Relaxed structures: amorphous Si56B44 oxynitride with 42% N

A learned potential made each cell by melting and quenching, and DFT then relaxed it at 0 K.

A cell of the glass, with its volume free (B17N25O34Si23), relaxed in r2SCAN+rVV10:
99
Lattice="10.5824 0 0 0 10.5824 0 0 0 10.5824" pbc="T T T"
N 1.659 4.38 0.213
B 5.709 7.31 0.315
B 0.466 5.185 0.453
Si 8.296 0.892 1.281
B 2.459 4.175 1.336
N 6.78 7.312 1.289
Si 5.537 2.039 1.449
Si 6.541 9.019 1.39
N 8.138 9.778 1.523
O 3.412 3.215 1.59
O 5.752 3.652 1.613
N 0.268 5.948 1.654
O 9.77 1.174 1.911
O 1.527 1.341 1.881
B 0.428 0.565 2.049
O 6.953 1.445 1.958
B 9.549 6.427 2.067
N 8.398 5.54 2.15
B 7.144 6.293 2.198
O 4.518 1.17 2.399
O 5.361 9.516 2.469
N 0.493 9.784 2.545
N 2.318 4.901 2.601
O 9.335 7.671 2.582
Si 9.406 9.275 2.696
B 4.315 10.384 2.685
B 1.246 5.824 2.755
B 2.481 1.128 2.876
B 8.536 4.318 2.911
Si 6 4.263 3.085
N 2.914 10.286 3.1
Si 3.288 3.621 3.242
N 6.165 5.929 3.19
O 9.74 3.805 3.338
O 7.46 3.65 3.44
B 1.703 9.478 3.392
N 2.586 2.23 3.857
O 1.068 6.556 3.89
N 4.734 3.885 4.133
N 8.932 9.761 4.31
B 6.2 6.617 4.44
O 6.778 7.897 4.449
N 1.662 8.723 4.72
Si 9.681 3.453 4.942
B 1.592 7.272 4.943
N 0.748 0.788 5.024
Si 8.159 8.458 5.111
Si 1.614 2.244 5.22
O 9.078 7.105 5.309
Si 9.672 0.376 5.423
N 0.712 3.736 5.435
N 8.913 1.962 5.596
N 5.782 5.99 5.676
Si 5.17 4.318 5.756
N 8.566 4.439 5.801
Si 1.346 9.952 5.91
N 1.913 6.497 6.184
O 6.257 3.226 6.313
Si 8.907 5.953 6.447
Si 7.859 3.062 6.544
O 2.53 2.234 6.576
O 3.795 4.22 6.632
Si 1.017 5.046 6.603
O 7.843 9.061 6.576
N 10.391 9.864 6.685
O 3.997 7.532 6.799
O 2.569 10.244 6.922
B 2.76 3.465 7.123
O 10.283 5.713 7.231
B 2.931 6.791 7.199
Si 5.467 6.897 7.154
O 7.919 6.585 7.563
N 1.714 4.141 7.881
Si 7.761 8.172 7.947
O 4.565 1.484 8.042
O 8.217 3.04 8.143
O 5.451 5.578 8.125
Si 3.411 0.29 8.152
N 6.09 8.171 8.187
O 8.83 0.597 8.273
Si 9.901 9.965 8.294
O 3.009 6.289 8.525
O 4.158 9.6 8.776
O 9.011 8.691 8.858
Si 9.031 1.984 9.074
B 5.269 8.928 9.141
Si 4.274 5.479 9.227
N 2.546 1.302 9.329
N 0.154 2.286 9.31
Si 0.856 3.875 9.34
O 0.562 10.436 9.263
B 1.097 1.164 9.352
Si 4.058 2.238 9.434
O 4.047 3.868 9.454
O 10.266 4.97 9.886
O 5.145 1.715 10.512
O 8.283 1.716 10.472
O 4.86 6.271 10.534
N 5.623 8.74 10.518

A cell of the glass, with its volume free (B19N25O35Si22), relaxed in r2SCAN+rVV10:
101
Lattice="10.5596 0 0 0 10.5596 0 0 0 10.5596" pbc="T T T"
O 8.996 3.213 0.121
N 0.959 4.543 0.332
N 0.717 9.784 0.31
N 6.251 3.757 0.381
Si 7.855 4.352 0.381
B 0.03 0.5 0.502
Si 0.04 8.27 0.958
O 9.456 0.615 1.231
O 0.931 6.916 1.185
O 3.415 0.654 1.262
N 3.557 4.591 1.317
O 7.242 7.216 1.265
B 0.86 5.554 1.384
Si 5.154 3.988 1.668
N 8.277 4.918 1.981
O 2.061 2.444 2.33
O 9.747 8.54 2.293
Si 7.136 6.127 2.467
Si 8.942 1.268 2.611
Si 3.446 1.576 2.597
N 4.942 2.518 2.623
O 5.767 5.221 2.57
N 7.556 2.225 2.73
N 1.181 5.063 2.709
Si 2.892 5.398 2.748
O 9.982 2.732 2.798
O 3.518 6.915 3.035
Si 0.995 3.387 3.097
Si 8.425 3.691 3.145
B 6.159 1.903 3.178
O 0.988 9.924 3.424
O 9.108 0.136 3.725
Si 10.035 9.323 3.681
O 7.161 6.97 3.819
O 3.184 0.658 3.904
O 6.01 0.981 4.161
B 4.055 6.42 4.249
N 3.462 5.054 4.356
N 8.41 4.203 4.633
Si 1.956 10.451 4.617
N 1.35 3.22 4.72
B 6.484 6.768 4.993
N 9.891 8.347 4.998
N 5.034 7.096 5.093
Si 2.729 3.958 5.439
O 2.418 9.099 5.419
B 0.625 2.239 5.517
Si 5.988 0.506 5.705
N 1.042 0.865 5.692
O 3.795 2.742 5.773
O 4.844 9.906 5.773
O 7.219 6.323 6.028
O 7.461 10.41 6.028
Si 9.157 4.211 6.054
B 10.485 8.284 6.124
O 10.311 5.364 6.349
Si 4.735 8.339 6.252
N 10.098 2.727 6.363
B 2.211 8.436 6.604
N 5.804 1.839 6.835
B 4.699 2.791 6.803
B 8.381 0.312 6.917
O 9.69 10.44 6.938
B 0.329 0.546 6.959
N 2.294 4.644 6.968
O 8.035 4.5 7.243
B 7.171 5.543 7.16
N 3.348 7.832 7.213
N 0.853 8.328 7.17
O 5.965 8.362 7.295
Si 0.717 5.056 7.608
B 0.058 2.565 7.696
O 4.501 3.804 7.744
O 8.025 1.254 7.834
B 6.861 1.993 7.841
B 3.375 4.585 7.925
N 0.775 1.382 8.081
O 6.315 5.91 8.179
N 0.117 3.721 8.545
B 0.968 7.656 8.471
O 0.624 6.361 8.587
Si 6.067 7.461 8.601
O 6.822 2.909 8.836
Si 3.3 7.179 8.896
N 3.174 5.41 9.145
B 1.621 1.536 9.287
O 7.311 8.064 9.384
N 1.959 8.208 9.432
O 2.478 0.238 9.51
O 4.731 7.593 9.522
N 2.642 2.602 9.768
B 6.029 2.678 9.931
B 1.789 9.579 9.931
O 8.251 5.623 10.001
N 5.254 1.544 10.071
Si 10.506 3.397 10.185
Si 3.705 1.325 10.346
O 0.498 1.686 10.441
Si 2.647 4.267 10.401
Si 8.099 7.176 10.449
O 9.543 7.861 10.387

A cell of the glass, with its volume free (B17N25O34Si23), relaxed in r2SCAN+rVV10:
99
Lattice="10.5376 0 0 0 10.5376 0 0 0 10.5376" pbc="T T T"
Si 5.027 0.292 0.046
N 3.331 10.38 0.074
O 7.631 5.384 0.156
O 7.613 2.07 0.301
N 4.52 3.649 0.365
B 2.162 7.586 0.632
Si 0.086 0.007 0.809
O 3.434 7.945 1.005
O 9.527 9.364 1.107
B 2.688 0.148 1.347
O 10.044 1.431 1.315
O 1.329 6.869 1.445
Si 8.735 2.381 1.479
O 5.422 0.691 1.599
O 9.143 3.955 1.563
Si 8.42 5.41 1.577
O 1.437 10.159 1.613
O 9.346 6.77 1.656
N 5.663 6.937 2.197
Si 9.279 8.277 2.319
O 3.22 0.887 2.376
Si 4.163 7.681 2.414
B 4.567 0.934 2.649
B 6.997 7.147 2.642
N 1.272 4.435 2.81
N 7.388 5.682 2.886
Si 1.578 6.081 2.886
O 8.216 2.006 2.98
B 5.949 5.758 3.06
N 3.181 6.567 3.179
N 7.742 8.287 3.156
O 4.434 9.02 3.286
O 10.341 8.649 3.476
B 0.508 3.784 3.615
N 4.995 0.93 4.08
N 5.139 5.495 4.183
O 10.06 0.487 4.254
Si 9.145 1.812 4.293
B 3.785 5.928 4.283
O 0.845 6.51 4.335
N 10.214 3.198 4.573
Si 4.836 9.846 4.62
O 4.72 3.195 4.938
Si 7.53 8.399 4.888
Si 10.238 9.516 4.856
B 5.088 1.901 5.139
O 3.08 5.715 5.424
Si 5.49 4.498 5.495
O 7.119 6.932 5.483
N 6.203 9.305 5.477
O 8.159 1.607 5.566
O 7.107 4.352 5.728
O 3.639 9.671 5.704
Si 1.516 6.083 5.754
N 8.881 8.987 5.775
O 1.022 9.473 5.76
B 10.385 3.741 5.944
Si 7.756 5.718 6.329
O 9.372 6.011 6.28
O 5.541 1.709 6.431
N 0.98 4.531 6.388
B 1.655 8.839 6.778
O 9.455 3.379 6.917
O 5.06 5.281 6.87
B 6.195 9.495 6.915
N 1.573 7.399 6.966
Si 8.692 1.914 7.057
B 3.752 9.89 7.067
B 8.606 8.785 7.225
O 10.02 0.981 7.416
N 5.085 10.112 7.629
N 7.315 9.16 7.8
N 2.501 9.677 7.755
Si 9.431 6.407 7.912
Si 5.756 1.193 7.954
O 9.482 8.052 8.019
Si 1.206 4.416 8.11
N 7.777 5.862 8.053
Si 4.249 5.044 8.244
N 7.446 1.712 8.257
O 4.305 3.434 8.422
N 2.614 5.399 8.509
O 1.202 2.844 8.59
Si 1.596 6.813 8.617
Si 0.193 1.551 8.794
N 0.197 5.737 8.756
B 6.877 8.945 9.237
Si 2.161 9.721 9.445
N 5.065 1.567 9.475
B 8.083 2.009 9.543
O 9.44 2.296 9.478
N 5.258 5.744 9.521
Si 6.939 6.188 9.482
N 0.716 0.206 9.727
B 4.585 2.879 9.679
O 7.123 7.755 9.845
N 1.804 8.026 9.81
O 6.213 9.839 10.039
B 4.947 4.807 10.504

A cell of the glass, with its volume free (B18N24O35Si22), relaxed in r2SCAN+rVV10:
99
Lattice="10.5936 0 0 0 10.5936 0 0 0 10.5936" pbc="T T T"
Si 3.248 6.659 0.09
O 3.005 5.065 0.219
O 7.13 2.317 0.291
Si 1.692 4.202 0.548
N 4.993 6.66 0.511
O 10.247 7.5 0.526
Si 10.104 10.46 0.543
N 0.327 1.441 0.721
O 2.051 7.424 0.927
B 0.829 8.097 0.931
N 8.457 10.041 0.886
O 7.049 5.058 1.032
O 0.51 5.174 1.018
N 0.68 9.479 1.353
B 7.421 1.932 1.514
B 1.496 1.771 1.6
N 1.988 3.118 1.821
B 5.449 7.204 1.761
O 6.726 7.71 2.006
N 2.305 0.727 2.128
B 1.808 9.968 2.114
B 7.749 10.28 2.094
O 7.041 0.846 2.226
O 8.211 2.819 2.378
Si 7.423 4.409 2.409
B 3.639 1.023 2.604
B 3.125 3.46 2.665
N 4.495 7.374 2.805
O 4.559 10.564 2.764
O 3.983 2.351 2.903
N 2.482 9.02 2.892
N 3.196 4.875 3.217
B 3.477 6.392 3.172
B 7.256 8.138 3.207
O 6.113 4.021 3.289
O 8.498 5.2 3.28
Si 4.098 9.052 3.286
N 7.872 9.42 3.259
N 2.312 6.836 3.948
O 9.341 0.62 3.979
B 1.959 8.231 3.983
Si 8.682 2.08 4.078
B 2.11 5.42 4.074
B 8.921 9.857 4.13
O 7.093 7.404 4.376
O 7.195 2.065 4.716
N 9.701 3.26 4.78
Si 6.229 3.399 4.81
Si 8.774 4.806 4.849
O 1.205 4.813 4.854
O 4.297 9.032 4.89
O 9.52 8.972 4.942
O 2.063 2.412 5.059
N 1.578 9.139 5.063
Si 0.756 3.376 5.408
O 9.551 6.096 5.384
O 4.798 3.049 5.459
O 7.287 4.469 5.519
B 7.375 7.63 5.639
Si 3.445 2.206 5.947
Si 3.088 9.55 5.894
Si 0.194 8.864 5.99
N 3.715 0.551 6.348
B 9.916 6.379 6.709
N 0.292 7.422 6.936
N 7.659 7.758 6.877
O 0.705 3.396 7.026
O 10.573 10.166 6.954
N 2.862 8.617 7.237
N 3.247 2.611 7.641
O 9.288 5.478 7.552
Si 4.072 1.076 8.014
Si 1.649 2.747 8.2
Si 1.587 7.601 8.273
O 5.517 8.298 8.285
Si 7 7.717 8.412
Si 3.965 8.638 8.512
Si 0.375 10.317 8.506
O 7.672 3.516 8.611
Si 8.29 5.041 8.726
N 1.081 1.229 8.779
N 5.612 1.494 8.808
N 6.972 6.106 9.038
O 0.841 6.301 9.131
O 1.073 8.972 9.066
N 4.117 10.302 9.095
N 3.151 7.305 9.163
B 5.433 0.2 9.511
Si 6.441 2.832 9.462
O 7.846 8.631 9.484
O 9.744 10.446 9.541
N 1.285 3.287 9.782
O 5.458 4.066 9.893
B 0.781 1.944 10.024
O 9.196 5.148 10.054
Si 6.052 5.525 10.367
Si 10.471 6.057 10.402
B 7.575 9.628 10.366
O 6.305 10.194 10.353

A cell of the glass, with its volume free (B18N26O34Si23), relaxed in r2SCAN+rVV10:
101
Lattice="10.4582 0 0 0 10.4582 0 0 0 10.4582" pbc="T T T"
O 1.808 0.305 0.034
N 2.131 8.34 0.041
O 9.39 1.419 0.361
N 5.443 2.896 0.388
N 1.68 5.428 0.474
B 1.533 9.544 0.561
O 5.599 0.354 0.832
Si 2.077 1.688 0.832
B 0.271 5.172 0.928
B 8.357 5.828 0.995
O 4.008 6.761 0.964
Si 2.357 6.926 1.046
N 9.771 6.244 1.058
Si 6.786 9.599 1.139
O 3.497 1.593 1.541
N 10.427 3.897 1.554
Si 9.865 2.245 1.658
B 5.783 3.361 1.744
O 0.751 9.499 1.659
O 5.904 4.691 1.984
O 5.873 8.577 2.036
O 7.847 10.405 2.005
Si 4.821 1.073 2.217
N 1.037 1.919 2.168
B 1.108 3.391 2.332
N 7.787 6.096 2.311
N 1.734 7.133 2.644
Si 9.369 6.61 2.742
N 5.847 2.357 2.813
O 8.857 1.896 2.887
B 6.53 5.595 2.916
Si 0.766 8.592 2.983
B 8.194 0.7 3.089
N 2.04 4.123 3.138
O 9.654 8.173 3.148
N 4.431 10.354 3.4
Si 5.122 8.783 3.537
Si 1.556 5.723 3.71
N 10.32 5.844 3.988
N 5.997 5.908 4.155
O 3.872 7.889 4.176
O 1.31 9.554 4.155
B 2.521 3.235 4.265
N 7.927 0.184 4.359
N 3.709 2.444 4.395
Si 5.435 2.647 4.508
N 6.315 8.569 4.775
Si 4.041 0.779 4.891
O 8.432 4.509 5.05
B 7.253 9.576 5.104
O 5.56 1.203 5.328
N 2.375 5.778 5.256
O 1.669 3.237 5.352
Si 5.973 6.952 5.397
Si 9.562 5.597 5.479
O 6.189 3.568 5.614
Si 3.201 7.259 5.584
B 8.037 0.698 5.689
Si 1.655 9.721 5.736
N 3.148 0.075 6.099
O 8.288 1.951 6.11
Si 7.735 3.485 6.092
O 9.03 7.022 6.124
O 1.981 8.179 6.184
Si 1.686 4.565 6.311
O 0.366 0.034 6.385
O 7.657 10.006 6.403
N 4.599 7.056 6.529
N 0.053 4.896 6.715
O 6.858 6.791 6.92
B 8.157 7.301 7.12
B 9.767 3.888 7.479
O 8.362 4.014 7.507
Si 0.24 1.036 7.703
O 2.401 4.127 7.716
Si 3.346 0.456 7.884
N 0.006 2.766 8.02
Si 5.387 7.328 8.033
N 1.884 1.28 8.08
O 8.36 8 8.266
O 6.077 8.784 8.391
O 3.014 9.402 8.424
Si 1.68 2.874 8.53
O 9.571 0.234 8.574
N 4.576 1.214 8.665
B 7.357 8.718 8.917
O 6.006 4.293 9.021
O 3.86 7.392 9.099
B 2.944 8.449 9.327
O 7.229 1.419 9.39
N 5.864 6.555 9.582
B 6.649 5.343 9.663
Si 8.523 0.527 9.769
Si 5.663 1.489 9.834
B 5.018 3.915 9.923
O 3.855 4.648 10.035
N 2.065 3.024 10.186
B 4.587 6.743 10.193
N 7.704 9.429 10.156
O 7.812 5.225 10.344
B 2.548 4.374 10.449

A cell of the glass, with its volume free (B18N26O36Si24), relaxed in r2SCAN+rVV10:
104
Lattice="10.7738 0 0 0 10.7738 0 0 0 10.7738" pbc="T T T"
Si 4.845 1.109 0.008
O 10.052 3.224 0.153
B 3.019 7.263 0.169
N 1.692 6.718 0.28
N 5.411 2.707 0.401
Si 7.175 2.777 0.385
O 3.309 1.013 0.471
N 2.709 4.169 0.528
O 5.573 0.02 0.984
O 4.012 6.971 1.068
O 0.924 1.544 1.173
N 7.828 4.199 1.191
Si 1.651 5.353 1.325
O 7.728 1.584 1.385
Si 4.202 3.585 1.364
Si 9.567 3.964 1.521
Si 2.401 1.373 1.754
N 10.699 5.264 1.767
N 5.127 4.8 2.146
N 3.375 2.609 2.49
Si 4.128 6.157 2.486
Si 5.329 10.43 2.538
Si 6.795 4.616 2.557
O 0.275 7.559 2.69
N 2.519 5.637 2.843
B 10.459 6.313 2.752
O 4.145 9.314 2.808
O 10.73 10.296 2.766
Si 8.134 1.941 2.917
N 9.623 2.846 2.868
O 7.256 6.086 3.097
N 2.392 0.445 3.198
N 6.486 9.381 3.252
Si 10.461 8.859 3.507
B 7.84 9.735 3.52
O 5.05 0.888 3.628
N 7.046 3.189 3.581
N 8.77 8.623 3.573
O 4.847 6.958 3.691
N 8.09 0.456 3.793
Si 3.567 1.561 3.806
O 1.11 3.98 3.834
O 9.625 6.098 3.836
Si 5.12 8.526 3.878
Si 0.91 0.115 3.981
B 1.937 5.049 4.042
Si 8.261 7.002 3.985
Si 10.624 3.027 4.219
N 0.595 1.579 4.807
N 0.55 9.42 4.939
B 6.742 2.97 4.957
B 7.622 0.668 5.133
O 3.033 2.137 5.228
O 2.081 5.468 5.35
O 7.623 7.19 5.438
O 2.941 7.843 5.431
O 4.938 9.012 5.435
O 9.9 3.679 5.533
O 7.226 1.871 5.64
B 1.697 2.15 5.626
O 5.956 3.835 5.681
O 7.566 10.314 5.91
B 3.836 8.612 6.122
Si 2.078 6.775 6.318
B 0.594 9.027 6.341
O 1.332 2.841 6.74
N 0.559 7.541 6.724
B 5.297 3.664 6.872
Si 10.641 3.559 6.985
Si 7.726 7.417 7.051
B 8.017 10.142 7.179
O 3.5 0.846 7.321
N 4.788 4.92 7.417
B 5.57 6.043 7.448
N 0.879 10.062 7.373
O 5.152 2.499 7.526
O 8.879 6.387 7.516
N 3.521 8.953 7.496
O 0.272 5.005 7.574
O 8.301 8.869 7.567
N 6.236 7.106 7.695
N 2.96 6.538 7.831
Si 10.449 6.499 7.827
Si 2.607 10.357 7.812
O 9.61 2.766 7.933
O 8.235 0.426 7.991
B 4.54 1.4 8.02
B 3.532 5.22 8.099
B 3.308 7.853 8.439
Si 8.931 1.596 8.826
O 3.034 4.261 8.873
Si 0.491 10.259 9.115
O 4.984 0.824 9.2
O 10.578 6.744 9.426
N 2.189 10.534 9.432
N 10.285 0.837 9.635
O 1.459 2.797 9.641
O 7.759 2.321 9.709
B 2.38 3.758 9.939
N 3.25 8.206 9.857
B 2.186 9.212 9.979
B 0.67 7.413 10.241
N 0.765 8.851 10.17
Si 0.329 2.054 10.543
